Relaxed point defects in ZnIn2SnO6 (R3)

Each is one defect in a periodic cell, named by the atoms that it adds and removes. Nearby atoms may have rearranged, and its site needn't be the most stable one. Unless it was free, the lattice is the bulk crystal's, which may come from another functional.

One interstitial H atom (HIn4O12Sn2Zn2), relaxed in r2SCAN with the lattice free:
21
Lattice="-2.6877 -4.7286 -0.1326 -5.468 0.0534 -0.1254 10.6517 6.0902 -9.395" pbc="T T T"
In 5.184 2.992 -8.727
H 7.86 3.079 -8.656
O 4.426 4.87 -7.911
O 4.328 1.389 -7.754
O 7.288 3.079 -7.848
Sn -0.027 0.008 -6.982
In 2.703 1.451 -6.346
O 0.728 1.367 -5.564
O 3.804 -0.195 -5.502
O 3.469 3.29 -5.52
Zn -0.142 3.067 -4.807
In -0.073 -0.091 -3.971
O -1.098 -1.772 -3.163
O -0.989 1.695 -3.201
O 1.88 -0.207 -3.102
Sn -5.514 -3.239 -2.421
In -2.781 -1.666 -1.788
O -4.755 -1.841 -0.957
O -2.02 0.142 -0.834
O -1.749 -3.294 -0.74
Zn -0.155 -0.233 -0.256
